Relaxed structures from a DFT study of interstitial H in amorphous In-Ga-Zn oxide (In:Ga:Zn = 1:3:2)

They can include metastable forms and reference structures, such as a clean host or a free molecule. Learned potentials proposed many of the starting structures, and made any amorphous part.

A periodic cell (Ga36HIn12O96Zn24, charge +1), relaxed in HSE06:
169
Lattice="12.9295 0 0 0 12.9295 0 0 0 12.9295" pbc="T T T"
Ga 4.062 6.623 0.041
Ga 1.052 7.785 0.083
O 1.77 11.452 0.106
O 6.785 1.898 0.465
Ga 3.878 1.946 0.643
O 2.079 2.062 0.557
O 5.495 7.571 0.671
O 4.671 10.466 0.779
In 8.401 3.331 0.883
O 0.361 6.291 0.889
O 4.227 0.156 0.958
O 6.118 4.993 1.021
Ga 7.23 6.521 1.137
O 3.237 5.596 1.339
In 11.258 6.153 1.336
Ga 10.979 9.76 1.413
O 1.488 8.77 1.619
O 0.302 0.571 1.736
Ga 1.29 10.645 1.688
O 7.258 12.157 1.716
O 10.318 12.559 1.665
Zn 1.447 5.03 1.812
O 8.636 5.094 1.939
O 12.393 10.795 2.044
Ga 6.858 1.02 2.082
O 4.331 2.951 2.134
Ga 4.687 4.734 2.11
O 10.742 7.996 2.08
Ga 1.328 1.982 2.242
O 9.296 10.003 2.182
In 4.963 11.656 2.52
Ga 8.898 11.726 2.499
O 8.354 1.983 2.56
O 7.411 7.631 2.6
O 0.645 3.585 2.692
Ga 11.894 12.693 2.65
O 2.619 11.362 2.804
O 11.224 5.174 3.141
Ga 9.073 8.326 3.109
Ga 2.25 8.129 3.183
O 5.635 0.663 3.438
O 3.987 8.505 3.4
Zn 5.65 7.611 3.513
O 2.298 1.327 3.715
O 11.228 1.339 3.708
Ga 9.267 4.987 3.654
O 4.898 5.643 3.669
Zn 4.099 1.98 3.821
Zn 11.935 3.414 3.795
H 3.067 6.05 3.886
O 2.117 6.32 3.936
Ga 1.834 12.489 4.027
Ga 9.388 1.533 4.057
O 9.136 12.451 4.153
O 9.47 6.767 4.282
O 5.435 10.732 4.281
O 12.92 12.411 4.286
O 1.602 9.266 4.433
O 9.833 3.463 4.566
Zn 11.401 6.477 4.662
O 8.906 9.348 4.697
In 3.611 9.944 4.994
O 7.8 4.905 5.148
Zn 6.985 9.876 5.134
In 5.762 4.603 5.199
Zn 6.277 1.156 5.339
O 5 2.723 5.343
O 6.413 7.966 5.313
Ga 12.121 0.782 5.431
O 8.116 1.684 5.441
O 2.735 11.872 5.516
O 12.464 2.677 5.619
O 12.646 5.321 5.63
Zn 7.991 6.895 5.601
Ga 1.487 5.78 5.704
O 11.62 8.067 5.806
Zn 0.356 9.073 5.785
Ga 9.439 11.801 5.878
Ga 8.498 3.359 6.122
Ga 9.971 8.88 6.133
O 2.408 4.309 6.191
O 10.592 0.269 6.33
O 7.714 11.258 6.344
O 0.609 0.595 6.747
O 3.813 8.887 6.724
In 1.349 2.576 6.798
Ga 11.653 3.96 6.789
O 1.236 7.249 6.832
O 10.444 10.512 6.777
O 5.133 5.573 6.865
Zn 5.208 7.597 6.851
Ga 1.54 11.941 6.926
O 8.956 7.707 7.104
O 0.481 10.479 7.083
O 5.901 0.541 7.177
O 9.968 3.103 7.303
Zn 3.956 3.965 7.355
O 10.777 5.495 7.377
O 7.22 3.533 7.527
In 12.256 6.852 7.66
Zn 4.028 0.504 7.757
Ga 7.013 12.08 7.792
Zn 9.939 1.253 7.851
O 3.07 2.212 7.894
Zn 2.484 8.299 7.957
O 0.028 3.557 8.127
O 2.731 12.099 8.302
Zn 6.397 5.179 8.427
In 11.822 10.506 8.43
Zn 6.459 2.044 8.523
O 6.264 7.66 8.452
O 8.484 12.908 8.532
Zn 9.528 4.651 8.558
Ga 8.104 7.616 8.713
O 11.995 8.493 8.863
O 5.964 11.142 8.98
O 4.813 4.172 9.163
O 8.122 5.823 9.284
O 3.272 7.021 9.367
O 4.769 0.958 9.611
O 10.717 0.963 9.605
Zn 6.188 9.258 9.612
O 2.265 9.462 9.57
O 12.752 6.045 9.687
Ga 0.416 4.318 9.782
Ga 2.044 11.284 9.822
O 0.223 11.595 9.843
O 8.117 8.999 9.882
O 10.504 10.952 9.943
Ga 3.656 5.367 9.985
Ga 9.511 12.47 10.022
In 3.17 2.252 10.138
O 2.236 4.162 10.1
In 12.654 0.885 10.247
Ga 5.049 12.146 10.188
O 7.165 1.924 10.299
O 9.993 3.99 10.317
Ga 12.024 7.597 10.502
Ga 3.297 8.396 10.614
O 1.701 0.931 10.761
Zn 8.755 2.614 10.904
O 10.256 7.362 10.852
O 12.657 3.066 10.983
O 3.494 11.576 10.977
O 4.95 9.04 11.093
In 9.053 5.718 11.328
Zn 11.837 11.012 11.461
O 4.551 5.563 11.572
Ga 6.14 1.406 11.695
In 9.044 8.897 11.729
O 5.929 12.523 11.75
O 8.914 12.716 11.722
Ga 11.129 3.572 11.766
O 12.924 8.513 11.776
O 4.596 2.519 11.93
O 7.765 4.136 11.961
Zn 5.857 4.274 12.068
O 12.113 12.9 12.063
O 2.729 7.662 12.231
O 9.961 2.377 12.619
O 7.378 9.869 12.576
O 10.646 9.954 12.578
Zn 7.512 11.754 12.62
O 10.693 5.077 12.678
O 8.243 7.081 12.662
Zn 1.025 0.405 12.779
Zn 10.387 0.44 12.846
Ga 5.705 9.214 12.797
Ga 3.594 11.677 12.819

A periodic cell (Ga36HIn12O96Zn24, charge +1), relaxed in r2SCAN:
169
Lattice="12.9295 0 0 0 12.9295 0 0 0 12.9295" pbc="T T T"
Ga 0.978 7.896 0.01
O 10.426 4.757 0.063
Ga 3.907 6.692 0.073
O 1.753 11.455 0.098
O 6.863 1.895 0.469
O 2.079 2.076 0.496
Ga 3.886 2.02 0.618
O 5.33 7.759 0.57
O 0.303 6.316 0.693
O 4.629 10.556 0.725
In 8.631 3.163 0.763
O 4.235 0.233 0.94
Ga 6.93 6.885 1.004
O 6.053 5.221 1.123
In 11.254 6.181 1.264
O 3.167 5.77 1.478
Ga 10.978 9.783 1.455
O 1.499 8.763 1.577
O 0.233 0.663 1.669
Ga 1.336 10.62 1.71
O 7.255 12.139 1.698
O 10.339 12.463 1.67
Ga 6.912 1.024 2.078
O 4.324 3.053 2.098
Zn 1.325 5.292 2.077
O 10.758 7.991 2.111
O 12.428 10.797 2.053
Ga 1.298 2.063 2.173
O 8.401 4.743 2.196
Ga 4.603 4.858 2.219
H 7.425 4.855 2.177
O 9.25 9.961 2.158
O 8.477 1.885 2.531
In 4.981 11.699 2.488
Ga 8.881 11.692 2.506
O 7.348 7.654 2.61
Ga 11.924 12.688 2.642
O 0.575 3.639 2.663
O 2.677 11.409 2.764
O 11.135 5.149 3.084
Ga 9.042 8.303 3.113
Ga 2.171 8.023 3.201
O 5.657 0.688 3.406
O 3.932 8.369 3.445
O 2.292 1.384 3.637
O 11.243 1.306 3.713
Zn 5.609 7.521 3.661
Zn 4.1 2.021 3.755
Zn 11.919 3.383 3.789
Ga 9.291 4.937 3.814
O 5.137 5.574 3.779
O 1.424 6.423 3.761
Ga 1.887 12.539 3.991
Ga 9.413 1.482 4.093
O 5.457 10.691 4.215
O 9.141 12.413 4.16
O 9.448 6.761 4.281
O 1.596 9.37 4.328
O 0.046 12.418 4.26
Zn 11.477 6.501 4.522
O 9.913 3.417 4.686
O 8.921 9.349 4.694
In 3.605 9.935 4.92
Zn 6.985 9.856 5.106
Zn 6.273 1.113 5.314
O 4.97 2.625 5.333
O 7.86 4.878 5.253
Ga 12.156 0.755 5.429
O 8.115 1.659 5.449
In 5.803 4.478 5.368
O 6.438 7.968 5.383
Ga 1.415 5.803 5.525
O 2.805 11.924 5.471
O 12.456 2.656 5.626
Zn 7.987 6.862 5.644
O 12.551 5.309 5.698
O 11.637 8.041 5.733
Zn 0.398 9.021 5.698
Ga 9.455 11.738 5.87
Ga 9.994 8.836 6.113
Ga 8.502 3.305 6.205
O 2.357 4.37 6.15
O 10.615 0.223 6.323
O 7.719 11.216 6.324
O 0.633 0.574 6.749
O 1.236 7.268 6.742
O 3.825 8.93 6.706
In 1.346 2.595 6.781
Ga 11.599 3.917 6.798
O 10.48 10.469 6.767
O 5.109 5.599 6.935
Zn 5.178 7.608 6.886
Ga 1.602 11.928 6.879
O 0.583 10.421 7.024
O 8.993 7.671 7.113
O 5.937 0.523 7.159
O 9.923 3.023 7.419
Zn 3.829 4.123 7.427
O 7.086 3.521 7.474
O 10.721 5.433 7.452
In 12.258 6.78 7.578
Zn 4.057 0.591 7.689
Zn 9.929 1.149 7.85
Ga 7.021 12.054 7.764
O 3.08 2.285 7.884
Zn 2.441 8.344 7.879
O 12.915 3.497 8.154
O 2.819 12.142 8.238
In 11.915 10.455 8.364
Zn 6.368 5.181 8.493
O 6.285 7.649 8.471
O 8.557 12.759 8.516
Zn 6.42 2.063 8.563
Zn 9.549 4.596 8.672
Ga 8.125 7.57 8.708
O 11.895 8.419 8.803
O 6.007 11.149 9.003
O 4.773 4.202 9.226
O 8.118 5.785 9.333
O 3.265 7.045 9.321
O 2.239 9.524 9.496
O 4.838 1.034 9.563
Zn 6.25 9.272 9.585
O 10.628 0.95 9.695
O 12.77 6.043 9.676
O 0.273 11.65 9.699
Ga 0.394 4.3 9.786
Ga 2.103 11.367 9.757
O 8.191 8.939 9.901
Ga 3.623 5.418 10.041
O 10.63 10.817 9.953
Ga 9.554 12.257 10.002
In 3.208 2.304 10.135
O 2.214 4.192 10.107
In 12.666 0.845 10.229
Ga 5.098 12.216 10.171
O 7.317 1.97 10.271
O 9.993 3.933 10.418
Ga 12.019 7.589 10.46
Ga 3.266 8.447 10.535
O 1.739 0.931 10.722
Zn 9.139 2.114 10.678
O 3.523 11.658 10.948
O 12.671 3.046 11.018
O 4.915 9.123 10.98
O 10.379 7.213 11.173
In 8.972 5.625 11.402
Zn 12.032 10.779 11.454
O 12.922 8.708 11.637
Ga 6.253 1.509 11.673
O 4.476 5.586 11.662
O 5.98 12.615 11.724
O 8.948 12.628 11.678
Ga 11.15 3.514 11.837
In 9.079 8.875 11.776
O 4.661 2.574 11.921
O 12.193 12.724 12.003
O 7.698 4.141 12.088
O 2.645 7.716 12.139
Zn 5.835 4.352 12.204
O 10.088 2.133 12.53
O 7.349 9.884 12.52
O 10.642 9.976 12.617
Zn 7.502 11.775 12.616
O 8.219 7.103 12.699
Ga 5.618 9.374 12.667
Zn 10.487 0.19 12.812
Zn 1.027 0.408 12.768
Ga 3.555 11.788 12.797

A periodic cell (Ga36HIn12O96Zn24, charge +1), relaxed in HSE06:
169
Lattice="12.9295 0 0 0 12.9295 0 0 0 12.9295" pbc="T T T"
O 10.452 4.81 0.035
Ga 0.982 7.877 0.024
Ga 3.91 6.689 0.074
O 1.758 11.46 0.105
O 6.857 1.881 0.47
O 2.087 2.069 0.511
Ga 3.888 2.011 0.618
O 5.331 7.758 0.563
O 0.315 6.309 0.727
O 4.637 10.561 0.724
In 8.605 3.147 0.762
O 4.237 0.225 0.935
Ga 6.933 6.896 0.99
O 6.08 5.223 1.125
In 11.278 6.166 1.294
Ga 10.975 9.773 1.443
O 3.188 5.748 1.469
O 1.498 8.76 1.583
O 0.225 0.671 1.672
Ga 1.33 10.616 1.704
O 7.272 12.13 1.699
O 10.346 12.473 1.674
O 12.423 10.789 2.039
Ga 6.91 1.003 2.075
O 4.344 3.048 2.086
H 7.436 4.867 2.134
Zn 1.35 5.28 2.095
O 10.738 7.981 2.082
Ga 1.301 2.054 2.181
O 8.404 4.715 2.185
Ga 4.626 4.849 2.207
O 9.273 9.97 2.181
O 8.469 1.868 2.524
In 4.962 11.689 2.491
Ga 8.896 11.698 2.51
O 7.357 7.659 2.591
Ga 11.927 12.689 2.642
O 0.587 3.627 2.676
O 2.666 11.405 2.758
O 11.131 5.143 3.095
Ga 9.044 8.302 3.107
Ga 2.169 8.027 3.21
O 5.657 0.667 3.399
O 3.926 8.373 3.446
O 2.307 1.366 3.626
O 11.243 1.304 3.724
Zn 4.115 2.012 3.739
Zn 5.608 7.526 3.65
Zn 11.925 3.386 3.803
Ga 9.279 4.928 3.802
O 5.146 5.573 3.763
O 1.457 6.417 3.772
Ga 1.887 12.531 3.99
Ga 9.413 1.484 4.083
O 5.438 10.684 4.21
O 9.155 12.411 4.165
O 9.442 6.748 4.267
O 1.597 9.359 4.343
O 0.047 12.424 4.251
Zn 11.448 6.489 4.557
O 9.894 3.409 4.667
O 8.913 9.326 4.697
In 3.602 9.92 4.928
Zn 6.983 9.867 5.107
Zn 6.28 1.123 5.319
O 4.995 2.642 5.305
In 5.81 4.49 5.342
O 7.858 4.872 5.254
Ga 12.158 0.76 5.425
O 8.125 1.654 5.447
O 6.439 7.97 5.368
Ga 1.406 5.802 5.532
O 2.793 11.899 5.465
O 12.453 2.659 5.641
Zn 7.994 6.872 5.635
O 12.547 5.305 5.696
O 11.627 8.043 5.749
Zn 0.388 9.032 5.709
Ga 9.462 11.749 5.878
Ga 9.987 8.841 6.12
Ga 8.508 3.301 6.197
O 2.343 4.371 6.16
O 10.634 0.216 6.337
O 7.724 11.229 6.327
O 0.657 0.586 6.717
O 3.815 8.904 6.695
In 1.344 2.601 6.791
Ga 11.615 3.925 6.817
O 1.222 7.258 6.753
O 10.472 10.47 6.771
O 5.128 5.584 6.917
Zn 5.195 7.604 6.875
Ga 1.597 11.931 6.874
O 0.556 10.445 7.022
O 8.99 7.672 7.117
O 5.935 0.525 7.166
O 9.935 3.04 7.405
Zn 3.828 4.13 7.423
O 7.117 3.508 7.489
O 10.75 5.441 7.474
In 12.261 6.795 7.597
Zn 4.051 0.591 7.704
Zn 9.947 1.163 7.849
Ga 7.025 12.062 7.766
O 3.075 2.288 7.885
Zn 2.456 8.311 7.89
O 0 3.505 8.159
O 2.807 12.137 8.235
In 11.909 10.456 8.368
Zn 6.377 5.156 8.481
O 6.287 7.676 8.46
O 8.553 12.78 8.518
Zn 6.437 2.048 8.567
Zn 9.547 4.611 8.669
Ga 8.118 7.577 8.711
O 11.918 8.43 8.814
O 6.001 11.167 9
O 4.767 4.217 9.218
O 8.111 5.795 9.33
O 3.26 7.036 9.345
O 2.245 9.513 9.501
O 4.821 1.034 9.572
Zn 6.245 9.286 9.583
O 10.636 0.962 9.696
O 12.772 6.044 9.685
Ga 2.097 11.349 9.749
O 0.274 11.654 9.702
Ga 0.399 4.303 9.795
O 8.184 8.952 9.893
O 10.628 10.848 9.935
Ga 9.552 12.283 10
In 3.195 2.3 10.13
O 2.218 4.186 10.12
Ga 3.623 5.41 10.057
In 12.66 0.843 10.243
Ga 5.085 12.217 10.172
O 7.309 1.961 10.286
O 9.98 3.941 10.417
Ga 12.008 7.582 10.466
Ga 3.264 8.442 10.547
O 1.718 0.964 10.723
Zn 9.129 2.136 10.693
O 3.508 11.667 10.946
O 12.654 3.06 11.014
O 4.907 9.129 10.984
O 10.338 7.224 11.101
In 8.971 5.628 11.4
Zn 11.992 10.8 11.452
Ga 6.24 1.497 11.676
O 4.481 5.583 11.67
O 12.904 8.665 11.666
O 5.978 12.607 11.717
O 8.954 12.637 11.677
Ga 11.143 3.541 11.834
In 9.063 8.866 11.759
O 4.659 2.566 11.923
O 12.183 12.736 12.005
O 7.709 4.14 12.091
O 2.647 7.712 12.15
Zn 5.841 4.344 12.208
O 10.084 2.166 12.545
O 7.346 9.879 12.513
O 10.624 9.955 12.608
Zn 7.506 11.771 12.611
O 8.198 7.105 12.666
Ga 5.617 9.375 12.666
Zn 10.48 0.221 12.82
Zn 1.023 0.409 12.776
Ga 3.555 11.782 12.796

A periodic cell (Ga36HIn12O96Zn24, charge -1), relaxed in r2SCAN:
169
Lattice="12.9295 0 0 0 12.9295 0 0 0 12.9295" pbc="T T T"
Ga 4.029 6.663 0.118
Ga 1.028 7.767 0.078
O 1.754 11.46 0.131
O 6.788 1.879 0.435
O 2.074 2.059 0.398
Ga 3.862 1.962 0.672
O 5.509 7.587 0.701
O 4.653 10.46 0.764
O 4.254 0.168 0.916
In 8.37 3.346 0.883
O 0.367 6.247 0.851
O 6.16 4.969 1.01
Ga 7.235 6.527 1.156
In 11.271 6.127 1.332
O 3.246 5.649 1.437
Ga 11.01 9.773 1.418
O 0.103 0.734 1.552
O 1.465 8.744 1.616
O 10.298 12.544 1.63
Ga 1.315 10.597 1.716
O 7.227 12.154 1.681
O 8.689 5.122 1.937
O 12.41 10.838 2.049
Ga 6.819 1.026 2.07
Ga 1.26 2.042 2.059
O 4.342 2.967 2.147
Ga 4.714 4.753 2.132
O 10.779 7.998 2.085
Zn 1.424 5.237 2.159
O 9.303 9.993 2.152
In 4.943 11.674 2.509
Ga 8.87 11.716 2.451
O 8.312 1.993 2.567
O 7.425 7.661 2.603
Ga 11.885 12.748 2.615
O 0.626 3.59 2.707
O 2.665 11.322 2.802
Ga 9.094 8.327 3.108
O 11.244 5.154 3.159
Ga 2.157 8.023 3.23
O 2.39 1.216 3.287
O 5.607 0.655 3.432
O 3.917 8.397 3.45
Zn 5.633 7.598 3.518
O 5.193 5.637 3.627
O 11.177 1.317 3.699
Ga 9.282 4.997 3.675
Zn 11.915 3.349 3.79
O 1.514 6.396 3.81
Zn 3.997 2.024 3.883
Ga 1.885 12.529 3.982
Ga 9.346 1.511 4.065
O 9.039 12.438 4.115
O 5.422 10.688 4.246
O 0.04 12.515 4.238
O 9.498 6.787 4.292
O 1.558 9.34 4.369
O 9.821 3.438 4.551
Zn 11.495 6.469 4.607
O 8.92 9.389 4.686
In 3.561 9.935 4.943
Zn 6.963 9.856 5.111
O 7.839 4.918 5.192
Zn 6.247 1.14 5.308
O 5.034 2.712 5.311
In 5.771 4.594 5.256
O 6.428 7.967 5.319
Ga 12.099 0.765 5.475
O 8.081 1.683 5.458
O 2.701 11.88 5.497
H 2.606 1.58 5.635
O 12.452 2.65 5.607
Ga 1.477 5.838 5.591
Zn 7.993 6.881 5.607
O 12.617 5.328 5.768
O 11.634 8.05 5.766
Zn 0.409 9.016 5.784
Ga 9.386 11.745 5.82
Ga 8.518 3.356 6.127
Ga 9.993 8.855 6.102
O 10.493 0.253 6.247
O 2.434 4.443 6.21
O 7.657 11.245 6.321
In 1.471 2.506 6.668
O 3.818 8.929 6.725
O 10.436 10.503 6.748
Ga 11.688 3.912 6.842
O 1.249 7.308 6.79
Zn 5.193 7.627 6.843
O 5.149 5.617 6.901
Ga 1.502 11.969 6.91
O 0.377 0.501 6.955
O 8.974 7.704 7.098
O 0.537 10.425 7.085
O 5.864 0.579 7.178
O 9.981 3.034 7.298
Zn 3.858 4.145 7.486
O 10.742 5.422 7.457
O 7.271 3.574 7.582
In 12.259 6.787 7.606
Zn 3.966 0.672 7.757
Zn 9.881 1.188 7.811
Ga 6.955 12.086 7.764
Zn 2.46 8.35 7.944
O 3.072 2.383 8.097
O 0.113 3.469 8.11
O 2.733 12.171 8.269
O 6.281 7.669 8.442
In 11.836 10.482 8.386
Zn 6.45 2.072 8.512
Zn 9.438 4.565 8.549
Zn 6.392 5.254 8.47
O 8.445 12.862 8.52
Ga 8.132 7.63 8.713
O 11.986 8.453 8.812
O 5.928 11.12 8.952
O 4.846 4.285 9.238
O 8.126 5.843 9.307
O 3.252 7.058 9.379
O 10.664 0.94 9.567
O 4.772 0.972 9.645
Zn 6.183 9.256 9.603
O 2.281 9.517 9.551
O 12.765 6.013 9.657
Ga 0.439 4.282 9.751
Ga 2.045 11.356 9.791
O 0.206 11.561 9.81
O 8.117 9.017 9.885
O 10.491 10.901 9.915
Ga 9.495 12.424 10.001
In 12.641 0.865 10.11
Ga 3.636 5.423 10.065
In 3.135 2.27 10.243
O 2.228 4.215 10.237
Ga 5.036 12.146 10.16
O 7.169 1.91 10.279
O 9.989 3.953 10.306
Ga 12.039 7.572 10.457
Ga 3.283 8.442 10.622
O 1.687 0.834 10.708
O 10.269 7.362 10.843
Zn 8.764 2.567 10.902
O 12.656 3.01 10.937
O 3.489 11.57 10.971
O 4.961 9.048 11.091
In 9.068 5.704 11.323
Zn 11.854 10.979 11.417
O 4.543 5.614 11.643
Ga 6.111 1.403 11.664
Ga 11.141 3.533 11.747
O 0.017 8.507 11.72
In 9.063 8.899 11.736
O 5.936 12.507 11.722
O 8.917 12.696 11.705
O 4.598 2.549 11.945
O 7.76 4.123 11.931
O 12.084 12.877 11.957
Zn 5.856 4.304 12.053
O 2.729 7.706 12.247
O 9.954 2.355 12.614
O 7.391 9.872 12.587
O 10.682 9.953 12.575
Zn 7.506 11.764 12.605
Zn 0.98 0.38 12.692
O 10.705 5.047 12.657
O 8.259 7.079 12.671
Zn 10.411 0.426 12.815
Ga 5.712 9.22 12.8
Ga 3.578 11.686 12.812

A periodic cell (Ga36HIn12O96Zn24, charge -1), relaxed in HSE06:
169
Lattice="12.9295 0 0 0 12.9295 0 0 0 12.9295" pbc="T T T"
Ga 4.036 6.667 0.133
Ga 1.042 7.764 0.07
O 1.778 11.452 0.101
O 6.779 1.885 0.442
O 2.084 2.047 0.486
Ga 3.873 1.964 0.664
O 5.502 7.606 0.704
O 4.668 10.483 0.743
O 0.375 6.248 0.84
O 4.25 0.17 0.915
In 8.374 3.335 0.886
O 6.119 4.997 1.005
Ga 7.225 6.521 1.158
In 11.3 6.135 1.323
O 3.248 5.653 1.445
Ga 11.007 9.761 1.401
O 0.183 0.673 1.621
O 1.477 8.744 1.605
O 10.312 12.547 1.633
Ga 1.319 10.598 1.677
O 7.255 12.151 1.66
O 8.624 5.089 1.954
O 12.414 10.813 2.014
Ga 6.836 1.004 2.06
Ga 1.284 2.022 2.144
O 4.333 2.967 2.141
Ga 4.704 4.754 2.148
Zn 1.424 5.221 2.145
O 10.762 7.989 2.054
O 9.322 9.998 2.165
O 8.327 1.97 2.549
In 4.92 11.662 2.5
Ga 8.886 11.719 2.451
O 7.428 7.662 2.594
Ga 11.892 12.721 2.617
O 0.608 3.584 2.696
O 2.643 11.362 2.763
O 11.224 5.167 3.134
Ga 9.092 8.325 3.099
Ga 2.152 8.011 3.22
O 5.617 0.63 3.41
O 3.91 8.382 3.44
O 2.311 1.279 3.524
Zn 5.632 7.585 3.521
O 5.206 5.622 3.637
O 11.195 1.315 3.701
Ga 9.277 4.994 3.664
Zn 4.051 1.988 3.845
Zn 11.918 3.373 3.804
O 1.522 6.381 3.796
Ga 1.851 12.488 3.994
Ga 9.364 1.517 4.05
O 9.068 12.436 4.114
O 5.406 10.668 4.219
O 0.006 12.456 4.238
O 9.493 6.782 4.276
O 1.563 9.313 4.365
O 9.831 3.442 4.535
Zn 11.471 6.471 4.61
O 8.921 9.368 4.685
In 3.568 9.89 4.941
Zn 6.968 9.872 5.103
O 7.849 4.916 5.202
Zn 6.273 1.144 5.31
O 5.075 2.715 5.261
In 5.79 4.588 5.261
O 6.432 7.977 5.312
Ga 12.105 0.761 5.446
O 8.108 1.687 5.442
O 2.67 11.782 5.472
O 12.497 2.64 5.613
Ga 1.452 5.789 5.559
Zn 8.002 6.895 5.594
O 12.596 5.304 5.723
O 11.633 8.051 5.776
Zn 0.408 9.022 5.78
Ga 9.399 11.763 5.831
H 2.914 1.303 6.067
Ga 8.519 3.355 6.13
O 2.409 4.366 6.135
Ga 9.994 8.862 6.105
O 10.523 0.253 6.26
O 7.666 11.266 6.312
In 1.481 2.468 6.706
O 3.804 8.893 6.713
Ga 11.712 3.916 6.84
O 1.246 7.251 6.781
Zn 5.214 7.628 6.84
O 10.435 10.505 6.751
O 0.445 0.51 6.863
O 5.138 5.613 6.883
Ga 1.523 11.944 6.908
O 8.975 7.709 7.097
O 0.52 10.428 7.091
O 5.86 0.585 7.159
O 9.989 3.062 7.29
Zn 3.816 4.21 7.491
O 10.784 5.433 7.463
Zn 3.871 0.779 7.577
O 7.245 3.56 7.561
In 12.274 6.8 7.615
Ga 6.957 12.115 7.749
Zn 9.903 1.208 7.809
Zn 2.469 8.3 7.944
O 0.117 3.488 8.117
O 3.01 2.513 8.167
O 2.724 12.196 8.273
O 6.285 7.703 8.438
In 11.835 10.476 8.393
Zn 6.382 2.077 8.514
Zn 6.394 5.235 8.461
O 8.46 12.875 8.503
Zn 9.479 4.602 8.557
Ga 8.123 7.636 8.707
O 11.979 8.453 8.822
O 5.943 11.156 8.95
O 4.835 4.33 9.243
O 8.129 5.851 9.297
O 3.239 7.047 9.391
O 2.287 9.501 9.543
O 10.693 0.934 9.56
O 4.73 1.022 9.556
Zn 6.2 9.295 9.606
O 12.764 6.018 9.661
Ga 0.44 4.289 9.765
Ga 2.046 11.331 9.766
O 0.214 11.578 9.811
O 8.131 9.009 9.889
O 10.503 10.924 9.902
Ga 9.5 12.437 9.982
Ga 3.62 5.423 10.099
Ga 4.999 12.215 10.089
In 12.636 0.87 10.174
O 7.145 1.929 10.278
In 3.118 2.284 10.25
O 9.967 3.971 10.321
O 2.21 4.235 10.311
Ga 12.031 7.566 10.464
Ga 3.291 8.436 10.62
O 1.666 0.896 10.765
Zn 8.733 2.594 10.909
O 12.624 3.032 10.943
O 10.268 7.349 10.872
O 3.486 11.604 10.937
O 4.96 9.05 11.083
In 9.05 5.71 11.331
Zn 11.835 10.994 11.418
Ga 6.113 1.417 11.672
O 4.542 5.628 11.656
O 0.011 8.486 11.729
In 9.05 8.884 11.741
O 5.901 12.534 11.675
O 8.907 12.696 11.682
Ga 11.117 3.551 11.757
O 4.589 2.543 11.94
O 7.753 4.131 11.953
O 12.081 12.879 11.995
Zn 5.845 4.313 12.065
O 2.74 7.706 12.246
O 9.938 2.361 12.612
O 7.383 9.876 12.562
O 10.664 9.942 12.564
Zn 7.472 11.769 12.565
Zn 0.995 0.383 12.73
O 10.674 5.045 12.687
O 8.232 7.075 12.663
Zn 10.382 0.425 12.812
Ga 5.709 9.222 12.787
Ga 3.598 11.699 12.777
